Relaxed surfaces of CN2Re7 (Amm2)

Miller indices refer to the conventional cell with roughly a = 16.9 Å, b = 8.5 Å, c = 4.9 Å. A slab's termination, or an adsorbate's site, needn't be the most stable one. Unless it was free, the lattice is the bulk crystal's, which may come from another functional.

A (100) slab with N4Re9 beyond the crystal's formula (C3N10Re30), relaxed in r2SCAN:
43
Lattice="4.9175 0 0 -2.4592 4.2584 0 0 0 38.3763" pbc="T T F"
N 3.277 2.837 7.534
N 0.818 4.256 7.534
Re 0.014 0.024 8.578
Re 2.429 1.419 8.578
Re 0.014 2.813 8.578
Re 0.818 1.417 10.826
Re 3.276 2.837 10.763
Re 0.818 4.256 10.763
Re 0.004 0.006 12.915
Re 2.448 1.418 12.91
Re 0.003 2.829 12.91
C 0.818 1.418 14.296
N 3.278 2.837 14.265
N 0.818 4.257 14.265
Re 0.004 0.008 15.72
Re 2.449 1.419 15.707
Re 0.004 2.831 15.707
Re 0.814 1.411 17.78
Re 3.272 2.844 17.788
Re 0.827 4.256 17.788
N 2.459 1.418 19.188
N -0.002 2.838 19.188
C 2.458 4.258 19.188
Re 0.814 1.411 20.597
Re 3.272 2.844 20.589
Re 0.827 4.256 20.589
Re 0.004 0.008 22.656
Re 2.449 1.419 22.669
Re 0.004 2.831 22.669
C 0.818 1.418 24.08
N 3.278 2.837 24.111
N 0.818 4.257 24.111
Re 0.004 0.006 25.461
Re 2.448 1.418 25.466
Re 0.003 2.829 25.466
Re 0.818 1.417 27.551
Re 3.276 2.837 27.613
Re 0.818 4.256 27.613
Re 0.014 0.024 29.798
Re 2.429 1.419 29.799
Re 0.014 2.813 29.799
N 3.277 2.837 30.842
N 0.818 4.256 30.842

A (100) slab with N4Re5 beyond the crystal's formula (C4N12Re33), relaxed in r2SCAN:
49
Lattice="4.9175 0 0 -2.4592 4.2584 0 0 0 41.2319" pbc="T T F"
N 3.267 2.832 7.554
N 0.818 4.245 7.554
Re 0.004 0.006 8.639
Re 2.441 1.404 8.628
Re -0.005 2.816 8.628
Re 0.813 1.408 10.76
Re 3.274 2.841 10.774
Re 0.823 4.256 10.774
N 2.463 1.417 12.183
N -0.005 2.841 12.183
C 2.455 4.253 12.167
Re 3.285 0.001 13.58
Re 0.817 1.415 13.593
Re -1.641 2.845 13.58
Re 0.006 0.011 15.651
Re 2.449 1.421 15.673
Re 0.006 2.832 15.673
N 3.277 0.001 17.104
C 0.82 1.42 17.09
N -1.638 2.838 17.104
Re 0.002 0.003 18.457
Re 2.453 1.418 18.468
Re 0.001 2.833 18.468
Re 0.818 1.418 20.616
Re 3.277 2.838 20.616
Re 0.819 4.257 20.616
Re 0.002 0.003 22.775
Re 2.453 1.418 22.764
Re 0.001 2.833 22.764
N 3.277 0.001 24.128
C 0.82 1.42 24.142
N -1.638 2.838 24.128
Re 0.006 0.011 25.581
Re 2.449 1.421 25.559
Re 0.006 2.832 25.559
Re 0.817 1.415 27.639
Re 3.285 0.001 27.652
Re -1.641 2.845 27.652
N 2.463 1.417 29.049
N -0.005 2.841 29.049
C 2.455 4.253 29.064
Re 0.813 1.408 30.472
Re 3.274 2.841 30.458
Re 0.823 4.256 30.458
Re 0.004 0.006 32.593
Re 2.441 1.404 32.604
Re -0.005 2.816 32.604
N 3.267 2.832 33.678
N 0.818 4.245 33.678

A (100) slab with N4Re7 beyond the crystal's formula (C5N14Re42), relaxed in r2SCAN:
61
Lattice="4.9175 0 0 -2.4592 4.2584 0 0 0 48.2322" pbc="T T F"
N 2.457 1.429 7.542
N 0.009 2.842 7.542
Re 3.297 0.011 8.603
Re 0.811 1.404 8.617
Re -1.639 2.861 8.603
Re 0.006 0.01 10.714
Re 2.452 1.419 10.734
Re 0.003 2.833 10.734
C 0.82 1.42 12.154
N 3.279 2.832 12.185
N 0.813 4.256 12.185
Re 2.453 1.415 13.539
Re -0.002 2.832 13.539
Re 2.458 4.257 13.533
Re 0.817 1.416 15.689
Re 3.275 2.835 15.693
Re 0.817 4.254 15.693
Re 0 0 17.845
Re 2.451 1.415 17.832
Re 0 2.83 17.832
C 0.818 1.416 19.213
N 3.276 2.833 19.196
N 0.815 4.254 19.196
Re 0.003 0.005 20.647
Re 2.447 1.416 20.63
Re 0.002 2.827 20.63
Re 0.813 1.408 22.706
Re 3.271 2.842 22.716
Re 0.825 4.254 22.716
N 2.456 1.415 24.116
N -0.003 2.834 24.116
C 2.457 4.256 24.116
Re 0.813 1.408 25.526
Re 3.271 2.842 25.516
Re 0.825 4.254 25.516
Re 0.003 0.005 27.585
Re 2.447 1.416 27.602
Re 0.002 2.827 27.602
C 0.818 1.416 29.019
N 3.276 2.833 29.036
N 0.815 4.254 29.036
Re 0 0 30.387
Re 2.451 1.415 30.4
Re 0 2.83 30.4
Re 0.817 1.416 32.543
Re 3.275 2.835 32.539
Re 0.817 4.254 32.539
Re 2.453 1.415 34.693
Re -0.002 2.832 34.693
Re 2.458 4.257 34.699
N 3.279 2.832 36.048
N 0.813 4.256 36.048
C 0.82 1.42 36.078
Re 0.006 0.01 37.519
Re 2.452 1.419 37.498
Re 0.003 2.833 37.498
Re 3.297 0.011 39.629
Re 0.811 1.404 39.615
Re -1.639 2.861 39.629
N 2.457 1.429 40.69
N 0.009 2.842 40.69
